Relaxed structures from a DFT study of these cases:
- a 2-atom W cluster on bare MgO(100)
- a single W adatom on bare MgO(100)
- a 3-atom W cluster on bare MgO(100)
- a 4-atom W cluster on bare MgO(100)
- a 5-atom W cluster on bare MgO(100)
- a 6-atom W cluster on bare MgO(100)

They can include metastable forms and reference structures, such as a clean host or a free molecule. Learned potentials proposed many of the starting structures, and made any amorphous part.

A slab (Mg48O48W, net moment 4 μB), relaxed in r2SCAN+rVV10 with the first 32 atoms held:
97
Lattice="11.8655 0 0 0 11.8655 0 0 0 22.7" pbc="T T F"
O 1.465 1.476 2
O 4.431 1.476 2
O 7.398 1.476 2
O 10.364 1.476 2
Mg 2.948 2.96 2.04
Mg 5.915 2.96 2.04
Mg 8.881 2.96 2.04
Mg 11.847 2.96 2.04
O 1.465 4.443 2
O 4.431 4.443 2
O 7.398 4.443 2
O 10.364 4.443 2
Mg 2.948 5.926 2.04
Mg 5.915 5.926 2.04
Mg 8.881 5.926 2.04
Mg 11.847 5.926 2.04
O 1.465 7.409 2
O 4.431 7.409 2
O 7.398 7.409 2
O 10.364 7.409 2
Mg 2.948 8.892 2.04
Mg 5.915 8.892 2.04
Mg 8.881 8.892 2.04
Mg 11.847 8.892 2.04
O 1.465 10.376 2
O 4.431 10.376 2
O 7.398 10.376 2
O 10.364 10.376 2
Mg 2.948 11.859 2.04
Mg 5.915 11.859 2.04
Mg 8.881 11.859 2.04
Mg 11.847 11.859 2.04
Mg 1.465 1.474 4.119
Mg 4.427 1.472 4.117
Mg 7.398 1.476 4.128
Mg 10.369 1.472 4.118
O 2.948 2.957 4.116
O 5.926 2.971 4.142
O 8.87 2.971 4.143
O 11.847 2.957 4.116
Mg 1.465 4.443 4.116
Mg 4.431 4.443 4.128
Mg 7.398 4.443 4.099
Mg 10.365 4.443 4.128
O 2.948 5.929 4.116
O 5.926 5.915 4.143
O 8.87 5.915 4.143
O 11.847 5.928 4.116
Mg 1.465 7.411 4.119
Mg 4.427 7.414 4.118
Mg 7.398 7.41 4.128
Mg 10.369 7.414 4.118
O 2.946 8.894 4.116
O 5.912 8.892 4.115
O 8.883 8.892 4.116
O 11.849 8.894 4.116
Mg 1.465 10.376 4.117
Mg 4.429 10.376 4.119
Mg 7.398 10.376 4.116
Mg 10.366 10.376 4.119
O 2.946 11.857 4.116
O 5.912 11.859 4.116
O 8.883 11.859 4.116
O 11.849 11.857 4.116
O 1.465 1.476 6.235
O 4.415 1.46 6.231
O 7.398 1.466 6.216
O 10.38 1.46 6.231
Mg 5.852 2.897 6.241
Mg 8.943 2.897 6.241
Mg 2.937 2.96 6.201
Mg 11.858 2.96 6.201
O 1.465 4.443 6.233
O 4.421 4.443 6.216
O 10.374 4.443 6.216
Mg 2.937 5.925 6.201
Mg 11.858 5.925 6.201
Mg 5.852 5.988 6.241
Mg 8.943 5.989 6.241
O 1.465 7.409 6.235
O 4.415 7.425 6.231
O 7.398 7.419 6.216
O 10.38 7.425 6.231
Mg 2.945 8.896 6.201
Mg 5.915 8.904 6.201
Mg 8.88 8.904 6.201
Mg 11.851 8.896 6.201
O 1.465 10.376 6.237
O 4.431 10.376 6.235
O 7.398 10.376 6.233
O 10.364 10.376 6.235
Mg 5.915 11.848 6.201
Mg 8.88 11.848 6.201
Mg 2.945 11.855 6.201
Mg 11.851 11.855 6.201
O 7.398 4.443 6.382
W 7.397 4.443 8.395

A slab (Mg48O48W, net moment 4 μB), relaxed in PBEsol with the first 32 atoms held:
97
Lattice="11.8655 0 0 0 11.8655 0 0 0 22.7" pbc="T T F"
O 1.465 1.476 2
O 4.431 1.476 2
O 7.398 1.476 2
O 10.364 1.476 2
Mg 2.948 2.96 2.04
Mg 5.915 2.96 2.04
Mg 8.881 2.96 2.04
Mg 11.847 2.96 2.04
O 1.465 4.443 2
O 4.431 4.443 2
O 7.398 4.443 2
O 10.364 4.443 2
Mg 2.948 5.926 2.04
Mg 5.915 5.926 2.04
Mg 8.881 5.926 2.04
Mg 11.847 5.926 2.04
O 1.465 7.409 2
O 4.431 7.409 2
O 7.398 7.409 2
O 10.364 7.409 2
Mg 2.948 8.892 2.04
Mg 5.915 8.892 2.04
Mg 8.881 8.892 2.04
Mg 11.847 8.892 2.04
O 1.465 10.376 2
O 4.431 10.376 2
O 7.398 10.376 2
O 10.364 10.376 2
Mg 2.948 11.859 2.04
Mg 5.915 11.859 2.04
Mg 8.881 11.859 2.04
Mg 11.847 11.859 2.04
Mg 1.465 1.474 4.133
Mg 4.427 1.472 4.132
Mg 7.398 1.476 4.143
Mg 10.368 1.472 4.132
O 2.948 2.957 4.129
O 11.847 2.957 4.129
Mg 1.465 4.443 4.131
Mg 4.431 4.443 4.143
Mg 7.398 4.443 4.109
Mg 10.364 4.443 4.144
O 2.948 5.929 4.129
O 11.847 5.929 4.129
Mg 1.465 7.411 4.133
Mg 4.427 7.414 4.132
Mg 7.398 7.41 4.144
Mg 10.368 7.414 4.133
O 2.946 8.894 4.129
O 5.912 8.892 4.129
O 8.884 8.892 4.129
O 11.849 8.894 4.129
Mg 1.465 10.376 4.131
Mg 4.429 10.376 4.133
Mg 7.398 10.376 4.131
Mg 10.366 10.376 4.133
O 2.946 11.857 4.13
O 5.912 11.859 4.129
O 8.884 11.859 4.129
O 11.849 11.857 4.13
O 5.926 2.971 4.158
O 8.869 2.971 4.159
O 5.926 5.914 4.159
O 8.869 5.914 4.159
O 7.398 1.464 6.245
Mg 2.937 2.96 6.226
Mg 11.859 2.96 6.226
O 4.419 4.443 6.245
O 10.376 4.443 6.245
Mg 2.937 5.926 6.226
Mg 11.859 5.926 6.226
O 7.398 7.421 6.245
Mg 2.944 8.896 6.226
Mg 5.915 8.904 6.226
Mg 8.881 8.904 6.226
Mg 11.851 8.896 6.226
Mg 5.915 11.847 6.226
Mg 8.881 11.847 6.226
Mg 2.944 11.855 6.226
Mg 11.851 11.855 6.226
O 1.465 1.476 6.266
O 4.413 1.458 6.261
O 10.383 1.458 6.261
Mg 5.85 2.895 6.272
Mg 8.945 2.895 6.272
O 1.465 4.443 6.263
Mg 5.85 5.99 6.272
Mg 8.945 5.99 6.272
O 1.465 7.41 6.266
O 4.413 7.428 6.261
O 10.383 7.428 6.261
O 1.465 10.376 6.267
O 4.431 10.376 6.265
O 7.398 10.376 6.263
O 10.365 10.376 6.266
O 7.398 4.443 6.405
W 7.398 4.443 8.39

A slab (Mg48O48W, net moment 4 μB), relaxed in rev-vdW-DF2 with the first 32 atoms held:
97
Lattice="11.8655 0 0 0 11.8655 0 0 0 22.7" pbc="T T F"
O 1.465 1.476 2
O 4.431 1.476 2
O 7.398 1.476 2
O 10.364 1.476 2
Mg 2.948 2.96 2.04
Mg 5.915 2.96 2.04
Mg 8.881 2.96 2.04
Mg 11.847 2.96 2.04
O 1.465 4.443 2
O 4.431 4.443 2
O 7.398 4.443 2
O 10.364 4.443 2
Mg 2.948 5.926 2.04
Mg 5.915 5.926 2.04
Mg 8.881 5.926 2.04
Mg 11.847 5.926 2.04
O 1.465 7.409 2
O 4.431 7.409 2
O 7.398 7.409 2
O 10.364 7.409 2
Mg 2.948 8.892 2.04
Mg 5.915 8.892 2.04
Mg 8.881 8.892 2.04
Mg 11.847 8.892 2.04
O 1.465 10.376 2
O 4.431 10.376 2
O 7.398 10.376 2
O 10.364 10.376 2
Mg 2.948 11.859 2.04
Mg 5.915 11.859 2.04
Mg 8.881 11.859 2.04
Mg 11.847 11.859 2.04
Mg 1.465 1.474 4.148
Mg 4.428 1.473 4.149
Mg 10.368 1.473 4.149
O 2.948 2.957 4.146
O 11.847 2.957 4.146
Mg 1.465 4.443 4.146
Mg 7.398 4.443 4.116
O 2.948 5.928 4.146
O 11.847 5.928 4.146
Mg 1.465 7.411 4.149
Mg 4.428 7.413 4.149
Mg 10.368 7.413 4.149
O 2.946 8.894 4.147
O 5.912 8.892 4.146
O 8.883 8.892 4.146
O 11.849 8.894 4.147
Mg 1.465 10.376 4.147
Mg 4.429 10.376 4.148
Mg 7.398 10.376 4.146
Mg 10.366 10.376 4.149
O 2.946 11.857 4.147
O 5.912 11.859 4.146
O 8.883 11.859 4.146
O 11.849 11.857 4.147
Mg 7.398 1.476 4.162
O 5.926 2.971 4.174
O 8.869 2.971 4.174
Mg 4.431 4.443 4.162
Mg 10.364 4.443 4.163
O 5.926 5.914 4.174
O 8.869 5.914 4.174
Mg 7.398 7.409 4.163
O 1.465 1.476 6.295
O 4.415 1.46 6.291
O 7.398 1.467 6.275
O 10.381 1.46 6.291
Mg 5.854 2.899 6.31
Mg 8.941 2.899 6.31
Mg 2.937 2.96 6.263
Mg 11.858 2.96 6.263
O 1.465 4.443 6.293
O 4.422 4.443 6.274
O 10.374 4.443 6.275
Mg 2.937 5.926 6.263
Mg 11.858 5.926 6.263
Mg 5.854 5.986 6.31
Mg 8.941 5.986 6.31
O 1.465 7.41 6.295
O 4.415 7.426 6.291
O 7.398 7.419 6.275
O 10.381 7.426 6.291
Mg 2.945 8.896 6.263
Mg 5.915 8.903 6.263
Mg 8.881 8.903 6.263
Mg 11.851 8.896 6.263
O 1.465 10.376 6.297
O 4.431 10.376 6.295
O 7.398 10.376 6.293
O 10.364 10.376 6.295
Mg 5.915 11.848 6.263
Mg 8.881 11.848 6.263
Mg 2.945 11.855 6.263
Mg 11.851 11.855 6.263
O 7.398 4.443 6.463
W 7.398 4.443 8.479

A slab (Mg48O48W2), relaxed in r2SCAN+rVV10 with the first 32 atoms held:
98
Lattice="11.8655 0 0 0 11.8655 0 0 0 22.7" pbc="T T F"
O 1.465 1.476 2
O 4.431 1.476 2
O 7.398 1.476 2
O 10.364 1.476 2
Mg 2.948 2.96 2.04
Mg 5.915 2.96 2.04
Mg 8.881 2.96 2.04
Mg 11.847 2.96 2.04
O 1.465 4.443 2
O 4.431 4.443 2
O 7.398 4.443 2
O 10.364 4.443 2
Mg 2.948 5.926 2.04
Mg 5.915 5.926 2.04
Mg 8.881 5.926 2.04
Mg 11.847 5.926 2.04
O 1.465 7.409 2
O 4.431 7.409 2
O 7.398 7.409 2
O 10.364 7.409 2
Mg 2.948 8.892 2.04
Mg 5.915 8.892 2.04
Mg 8.881 8.892 2.04
Mg 11.847 8.892 2.04
O 1.465 10.376 2
O 4.431 10.376 2
O 7.398 10.376 2
O 10.364 10.376 2
Mg 2.948 11.859 2.04
Mg 5.915 11.859 2.04
Mg 8.881 11.859 2.04
Mg 11.847 11.859 2.04
O 5.904 0.002 4.138
O 11.858 0.002 4.138
Mg 1.469 1.476 4.122
Mg 4.428 1.476 4.122
Mg 7.397 1.476 4.127
Mg 10.365 1.476 4.127
O 5.904 2.951 4.138
O 8.881 2.962 4.116
O 11.858 2.951 4.138
Mg 7.402 4.448 4.118
Mg 10.359 4.448 4.118
Mg 1.457 4.453 4.118
Mg 4.439 4.452 4.118
O 2.948 5.928 4.108
O 5.921 5.928 4.109
O 8.881 5.928 4.114
O 11.84 5.929 4.109
Mg 1.462 7.409 4.112
Mg 4.434 7.409 4.112
Mg 7.401 7.409 4.115
Mg 10.361 7.409 4.115
O 2.948 8.89 4.108
O 5.921 8.89 4.109
O 8.881 8.89 4.113
O 11.841 8.89 4.109
Mg 1.458 10.366 4.118
Mg 4.439 10.366 4.118
Mg 7.402 10.37 4.118
Mg 10.36 10.37 4.118
O 8.881 11.856 4.116
O 2.948 0.007 4.159
O 2.948 2.946 4.159
O 7.403 1.476 6.223
O 10.359 1.477 6.223
Mg 5.973 3.015 6.237
Mg 8.881 2.958 6.206
Mg 11.788 3.015 6.236
O 1.445 4.483 6.196
O 4.451 4.482 6.197
O 7.411 4.456 6.229
O 10.35 4.456 6.229
Mg 5.918 5.941 6.199
Mg 8.881 5.932 6.203
Mg 11.843 5.941 6.199
Mg 2.948 5.958 6.197
O 1.464 7.409 6.223
O 4.433 7.409 6.223
O 7.399 7.409 6.231
O 10.363 7.409 6.231
Mg 2.948 8.86 6.197
Mg 5.918 8.877 6.199
Mg 8.881 8.887 6.202
Mg 11.844 8.877 6.199
O 1.445 10.336 6.197
O 4.452 10.336 6.196
O 7.412 10.362 6.229
O 10.351 10.362 6.229
Mg 5.973 11.803 6.236
Mg 11.789 11.803 6.236
Mg 8.881 11.86 6.206
O 1.433 1.478 6.341
O 4.463 1.475 6.341
Mg 2.948 3.127 6.256
Mg 2.949 11.692 6.256
W 1.853 1.476 8.347
W 4.043 1.477 8.347

A slab (Mg48O48W2, net moment 2 μB), relaxed in r2SCAN+rVV10 with the first 32 atoms held:
98
Lattice="11.8655 0 0 0 11.8655 0 0 0 22.7" pbc="T T F"
O 1.465 1.476 2
O 4.431 1.476 2
O 7.398 1.476 2
O 10.364 1.476 2
Mg 2.948 2.96 2.04
Mg 5.915 2.96 2.04
Mg 8.881 2.96 2.04
Mg 11.847 2.96 2.04
O 1.465 4.443 2
O 4.431 4.443 2
O 7.398 4.443 2
O 10.364 4.443 2
Mg 2.948 5.926 2.04
Mg 5.915 5.926 2.04
Mg 8.881 5.926 2.04
Mg 11.847 5.926 2.04
O 1.465 7.409 2
O 4.431 7.409 2
O 7.398 7.409 2
O 10.364 7.409 2
Mg 2.948 8.892 2.04
Mg 5.915 8.892 2.04
Mg 8.881 8.892 2.04
Mg 11.847 8.892 2.04
O 1.465 10.376 2
O 4.431 10.376 2
O 7.398 10.376 2
O 10.364 10.376 2
Mg 2.948 11.859 2.04
Mg 5.915 11.859 2.04
Mg 8.881 11.859 2.04
Mg 11.847 11.859 2.04
O 5.92 -0.001 4.129
O 8.876 -0.001 4.129
Mg 1.465 1.474 4.115
Mg 4.424 1.471 4.119
Mg 7.398 1.477 4.127
Mg 10.372 1.471 4.12
O 2.947 2.959 4.112
O 11.848 2.959 4.112
Mg 1.465 4.446 4.114
Mg 4.423 4.449 4.121
Mg 7.398 4.442 4.12
Mg 10.372 4.449 4.121
O 2.946 5.932 4.111
O 5.923 5.917 4.135
O 8.873 5.917 4.135
O 11.85 5.932 4.111
Mg 1.465 7.412 4.115
Mg 4.426 7.413 4.117
Mg 7.398 7.409 4.126
Mg 10.37 7.413 4.118
O 2.946 8.893 4.115
O 5.912 8.892 4.115
O 8.884 8.892 4.115
O 11.849 8.893 4.115
Mg 1.465 10.374 4.116
Mg 4.426 10.371 4.117
Mg 7.398 10.373 4.122
Mg 10.369 10.371 4.117
O 2.946 11.854 4.113
O 11.849 11.854 4.113
O 5.928 2.962 4.156
O 8.868 2.962 4.156
O 1.465 1.476 6.228
O 4.404 1.458 6.212
O 10.391 1.458 6.212
Mg 0.006 2.962 6.201
Mg 2.924 2.962 6.2
O 1.465 4.445 6.227
O 4.399 4.462 6.201
O 10.396 4.462 6.201
Mg 2.935 5.93 6.199
Mg 11.86 5.93 6.2
Mg 5.865 5.979 6.228
Mg 8.931 5.979 6.229
O 1.465 7.411 6.232
O 4.42 7.422 6.231
O 7.398 7.416 6.226
O 10.376 7.422 6.231
Mg 2.943 8.893 6.203
Mg 5.915 8.893 6.204
Mg 8.88 8.893 6.205
Mg 11.852 8.893 6.203
O 1.465 10.375 6.233
O 4.423 10.366 6.231
O 7.398 10.367 6.224
O 10.373 10.366 6.231
Mg 5.876 11.81 6.217
Mg 8.919 11.81 6.217
Mg 2.937 11.855 6.201
Mg 11.858 11.855 6.201
O 7.398 1.423 6.31
Mg 5.783 2.959 6.252
Mg 9.013 2.959 6.252
O 7.398 4.489 6.342
W 7.397 1.915 8.434
W 7.398 4.053 8.404

A slab (Mg48O48W2), relaxed in PBEsol with the first 32 atoms held:
98
Lattice="11.8655 0 0 0 11.8655 0 0 0 22.7" pbc="T T F"
O 1.465 1.476 2
O 4.431 1.476 2
O 7.398 1.476 2
O 10.364 1.476 2
Mg 2.948 2.96 2.04
Mg 5.915 2.96 2.04
Mg 8.881 2.96 2.04
Mg 11.847 2.96 2.04
O 1.465 4.443 2
O 4.431 4.443 2
O 7.398 4.443 2
O 10.364 4.443 2
Mg 2.948 5.926 2.04
Mg 5.915 5.926 2.04
Mg 8.881 5.926 2.04
Mg 11.847 5.926 2.04
O 1.465 7.409 2
O 4.431 7.409 2
O 7.398 7.409 2
O 10.364 7.409 2
Mg 2.948 8.892 2.04
Mg 5.915 8.892 2.04
Mg 8.881 8.892 2.04
Mg 11.847 8.892 2.04
O 1.465 10.376 2
O 4.431 10.376 2
O 7.398 10.376 2
O 10.364 10.376 2
Mg 2.948 11.859 2.04
Mg 5.915 11.859 2.04
Mg 8.881 11.859 2.04
Mg 11.847 11.859 2.04
Mg 1.47 1.476 4.13
Mg 4.426 1.476 4.13
Mg 7.395 1.476 4.145
Mg 10.366 1.476 4.145
O 8.881 2.962 4.13
Mg 7.402 4.447 4.134
Mg 10.36 4.447 4.134
Mg 1.456 4.453 4.133
Mg 4.44 4.453 4.132
O 2.948 5.929 4.12
O 5.922 5.929 4.121
O 8.881 5.927 4.127
O 11.839 5.929 4.121
Mg 1.461 7.409 4.124
Mg 4.436 7.409 4.124
Mg 7.402 7.409 4.127
Mg 10.36 7.409 4.127
O 2.948 8.889 4.12
O 5.922 8.889 4.121
O 8.881 8.891 4.127
O 11.839 8.889 4.121
Mg 1.456 10.366 4.132
Mg 4.44 10.366 4.132
Mg 7.402 10.372 4.134
Mg 10.36 10.372 4.134
O 8.881 11.856 4.13
O 2.948 0.006 4.173
O 5.901 0.004 4.158
O 11.86 0.004 4.158
O 2.948 2.947 4.173
O 5.901 2.949 4.158
O 11.86 2.949 4.158
Mg 8.881 2.959 6.232
O 1.443 4.492 6.223
O 4.454 4.492 6.223
Mg 5.92 5.943 6.222
Mg 8.881 5.933 6.227
Mg 11.841 5.943 6.222
Mg 2.948 5.963 6.218
Mg 2.948 8.856 6.218
Mg 5.92 8.875 6.222
Mg 8.881 8.886 6.227
Mg 11.841 8.875 6.222
O 1.443 10.327 6.223
O 4.454 10.327 6.223
Mg 8.881 11.86 6.232
O 7.401 1.476 6.254
O 10.361 1.476 6.254
Mg 5.973 3.02 6.282
Mg 11.788 3.02 6.282
Mg 2.948 3.145 6.283
O 7.413 4.459 6.261
O 10.348 4.459 6.261
O 1.463 7.409 6.253
O 4.434 7.409 6.253
O 7.399 7.409 6.26
O 10.362 7.409 6.26
O 7.413 10.359 6.261
O 10.348 10.359 6.261
Mg 2.948 11.674 6.283
Mg 5.974 11.799 6.282
Mg 11.788 11.799 6.282
O 1.456 1.477 6.369
O 4.441 1.476 6.369
W 1.857 1.476 8.325
W 4.039 1.477 8.325

A slab (Mg48O48W2), relaxed in rev-vdW-DF2 with the first 32 atoms held:
98
Lattice="11.8655 0 0 0 11.8655 0 0 0 22.7" pbc="T T F"
O 1.465 1.476 2
O 4.431 1.476 2
O 7.398 1.476 2
O 10.364 1.476 2
Mg 2.948 2.96 2.04
Mg 5.915 2.96 2.04
Mg 8.881 2.96 2.04
Mg 11.847 2.96 2.04
O 1.465 4.443 2
O 4.431 4.443 2
O 7.398 4.443 2
O 10.364 4.443 2
Mg 2.948 5.926 2.04
Mg 5.915 5.926 2.04
Mg 8.881 5.926 2.04
Mg 11.847 5.926 2.04
O 1.465 7.409 2
O 4.431 7.409 2
O 7.398 7.409 2
O 10.364 7.409 2
Mg 2.948 8.892 2.04
Mg 5.915 8.892 2.04
Mg 8.881 8.892 2.04
Mg 11.847 8.892 2.04
O 1.465 10.376 2
O 4.431 10.376 2
O 7.398 10.376 2
O 10.364 10.376 2
Mg 2.948 11.859 2.04
Mg 5.915 11.859 2.04
Mg 8.881 11.859 2.04
Mg 11.847 11.859 2.04
Mg 1.469 1.476 4.143
Mg 4.427 1.476 4.143
O 8.881 2.962 4.148
O 2.948 5.928 4.136
O 5.922 5.929 4.138
O 8.881 5.927 4.144
O 11.84 5.929 4.138
Mg 1.461 7.409 4.139
Mg 4.435 7.409 4.139
Mg 7.402 7.409 4.143
Mg 10.36 7.409 4.143
O 2.948 8.89 4.136
O 5.922 8.89 4.138
O 8.881 8.891 4.144
O 11.84 8.89 4.138
Mg 7.401 10.372 4.15
Mg 10.361 10.372 4.15
O 8.881 11.856 4.148
O 2.948 0.008 4.191
O 5.901 0.004 4.173
O 11.861 0.004 4.174
Mg 7.395 1.476 4.163
Mg 10.367 1.476 4.163
O 2.948 2.945 4.191
O 5.901 2.949 4.173
O 11.861 2.949 4.173
Mg 7.401 4.446 4.15
Mg 10.361 4.446 4.15
Mg 1.457 4.452 4.151
Mg 4.439 4.452 4.15
Mg 1.457 10.367 4.15
Mg 4.44 10.367 4.15
O 7.399 1.476 6.283
O 10.363 1.476 6.283
Mg 5.972 3.018 6.319
Mg 8.881 2.959 6.269
Mg 11.79 3.019 6.319
Mg 2.948 3.132 6.316
O 1.445 4.486 6.252
O 4.452 4.485 6.252
O 7.412 4.458 6.29
O 10.35 4.458 6.291
Mg 5.92 5.942 6.259
Mg 8.881 5.932 6.264
Mg 11.842 5.942 6.259
Mg 2.948 5.96 6.254
O 1.463 7.409 6.282
O 4.433 7.409 6.282
O 7.399 7.409 6.29
O 10.363 7.409 6.29
Mg 2.948 8.859 6.254
Mg 5.92 8.876 6.259
Mg 8.881 8.886 6.264
Mg 11.842 8.876 6.259
O 1.445 10.333 6.252
O 4.452 10.333 6.252
O 7.412 10.36 6.29
O 10.35 10.36 6.291
Mg 2.948 11.686 6.316
Mg 5.972 11.8 6.319
Mg 11.79 11.8 6.319
Mg 8.881 11.86 6.269
O 1.456 1.477 6.417
O 4.441 1.476 6.416
W 1.853 1.475 8.401
W 4.045 1.478 8.4

A slab (Mg48O48W3), relaxed in r2SCAN+rVV10 with the first 32 atoms held:
99
Lattice="11.8655 0 0 0 11.8655 0 0 0 22.7" pbc="T T F"
O 1.465 1.476 2
O 4.431 1.476 2
O 7.398 1.476 2
O 10.364 1.476 2
Mg 2.948 2.96 2.04
Mg 5.915 2.96 2.04
Mg 8.881 2.96 2.04
Mg 11.847 2.96 2.04
O 1.465 4.443 2
O 4.431 4.443 2
O 7.398 4.443 2
O 10.364 4.443 2
Mg 2.948 5.926 2.04
Mg 5.915 5.926 2.04
Mg 8.881 5.926 2.04
Mg 11.847 5.926 2.04
O 1.465 7.409 2
O 4.431 7.409 2
O 7.398 7.409 2
O 10.364 7.409 2
Mg 2.948 8.892 2.04
Mg 5.915 8.892 2.04
Mg 8.881 8.892 2.04
Mg 11.847 8.892 2.04
O 1.465 10.376 2
O 4.431 10.376 2
O 7.398 10.376 2
O 10.364 10.376 2
Mg 2.948 11.859 2.04
Mg 5.915 11.859 2.04
Mg 8.881 11.859 2.04
Mg 11.847 11.859 2.04
O 5.92 0.002 4.106
O 8.88 -0.001 4.109
Mg 1.47 1.478 4.125
Mg 4.435 1.479 4.12
Mg 7.395 1.479 4.114
Mg 10.355 1.484 4.111
O 2.949 2.96 4.116
O 5.916 2.959 4.113
O 8.878 2.96 4.111
O 11.844 2.96 4.114
Mg 1.469 4.442 4.126
Mg 4.436 4.44 4.12
Mg 7.395 4.44 4.114
Mg 10.355 4.435 4.112
O 2.937 5.935 4.14
O 5.92 5.917 4.105
O 8.881 5.92 4.11
O 11.854 5.936 4.13
Mg 1.472 7.409 4.129
Mg 4.439 7.405 4.12
Mg 7.396 7.405 4.111
Mg 10.353 7.402 4.116
O 5.92 8.892 4.103
O 8.883 8.892 4.11
Mg 1.472 10.375 4.129
Mg 4.438 10.38 4.121
Mg 7.396 10.379 4.111
Mg 10.353 10.382 4.116
O 2.936 11.849 4.14
O 11.854 11.849 4.131
O 0.002 8.892 4.169
O 2.924 8.893 4.178
Mg 11.787 0.064 6.193
O 1.458 1.484 6.227
O 4.442 1.491 6.229
O 7.398 1.478 6.229
O 10.349 1.491 6.224
Mg 2.947 2.959 6.21
Mg 5.917 2.96 6.204
Mg 8.871 2.959 6.2
Mg 11.848 2.96 6.205
O 1.459 4.437 6.227
O 4.443 4.429 6.228
O 7.398 4.442 6.229
O 10.349 4.429 6.224
Mg 3.008 5.878 6.25
Mg 5.929 5.922 6.198
Mg 8.864 5.922 6.199
Mg 11.787 5.857 6.197
O 4.481 7.383 6.171
O 7.404 7.408 6.223
O 10.335 7.387 6.202
Mg 5.943 8.892 6.196
Mg 8.849 8.892 6.2
Mg 11.688 8.89 6.25
O 4.479 10.401 6.172
O 7.402 10.376 6.223
O 10.333 10.396 6.201
Mg 5.928 11.862 6.199
Mg 8.863 11.863 6.199
Mg 3.006 0.041 6.252
Mg 3.123 8.893 6.322
O 1.442 7.332 6.387
O 1.44 10.455 6.389
W 1.433 7.721 8.445
W 1.425 10.067 8.445
W 3.179 8.902 9.32

A slab (Mg48O48W3), relaxed in r2SCAN+rVV10 with the first 32 atoms held:
99
Lattice="11.8655 0 0 0 11.8655 0 0 0 22.7" pbc="T T F"
O 1.465 1.476 2
O 4.431 1.476 2
O 7.398 1.476 2
O 10.364 1.476 2
Mg 2.948 2.96 2.04
Mg 5.915 2.96 2.04
Mg 8.881 2.96 2.04
Mg 11.847 2.96 2.04
O 1.465 4.443 2
O 4.431 4.443 2
O 7.398 4.443 2
O 10.364 4.443 2
Mg 2.948 5.926 2.04
Mg 5.915 5.926 2.04
Mg 8.881 5.926 2.04
Mg 11.847 5.926 2.04
O 1.465 7.409 2
O 4.431 7.409 2
O 7.398 7.409 2
O 10.364 7.409 2
Mg 2.948 8.892 2.04
Mg 5.915 8.892 2.04
Mg 8.881 8.892 2.04
Mg 11.847 8.892 2.04
O 1.465 10.376 2
O 4.431 10.376 2
O 7.398 10.376 2
O 10.364 10.376 2
Mg 2.948 11.859 2.04
Mg 5.915 11.859 2.04
Mg 8.881 11.859 2.04
Mg 11.847 11.859 2.04
Mg 1.465 1.478 4.119
Mg 4.423 1.484 4.113
Mg 7.397 1.481 4.123
Mg 10.373 1.486 4.112
O 2.946 2.961 4.116
O 5.914 2.955 4.119
O 8.882 2.955 4.119
O 11.849 2.962 4.116
Mg 1.465 4.444 4.117
Mg 4.43 4.445 4.12
Mg 7.398 4.446 4.119
Mg 10.364 4.446 4.121
O 2.945 5.924 4.117
O 5.907 5.921 4.111
O 8.887 5.922 4.113
O 11.85 5.924 4.116
Mg 1.465 7.407 4.121
Mg 4.431 7.405 4.121
Mg 7.397 7.409 4.124
Mg 10.365 7.404 4.121
O 2.948 8.891 4.119
O 5.923 8.909 4.147
O 8.872 8.909 4.149
O 11.847 8.892 4.118
Mg 1.465 10.375 4.117
Mg 4.431 10.369 4.128
Mg 7.397 10.367 4.104
Mg 10.365 10.37 4.128
O 5.928 11.85 4.139
O 2.95 11.861 4.117
O 8.869 11.85 4.137
O 11.846 11.861 4.117
Mg 5.843 0.053 6.2
Mg 8.953 0.057 6.192
O 1.465 1.477 6.235
O 4.416 1.492 6.229
O 7.399 1.472 6.242
O 10.379 1.493 6.228
Mg 2.945 2.965 6.202
Mg 5.913 2.974 6.206
Mg 8.882 2.975 6.206
Mg 11.851 2.965 6.202
O 1.465 4.442 6.237
O 4.431 4.441 6.236
O 7.397 4.435 6.23
O 10.365 4.441 6.237
Mg 2.944 5.921 6.202
Mg 5.92 5.916 6.207
Mg 8.873 5.918 6.217
Mg 11.851 5.92 6.202
O 1.465 7.41 6.239
O 4.407 7.388 6.231
O 7.393 7.388 6.162
O 10.39 7.387 6.228
Mg 2.939 8.892 6.205
Mg 11.858 8.893 6.205
O 1.465 10.376 6.234
O 4.426 10.383 6.222
O 10.371 10.387 6.222
Mg 2.936 11.859 6.204
Mg 11.861 11.86 6.203
Mg 5.856 8.819 6.284
Mg 8.939 8.815 6.28
O 7.4 10.437 6.413
W 7.421 10.245 8.452
W 8.662 8.549 9.436
W 6.423 8.431 9.46
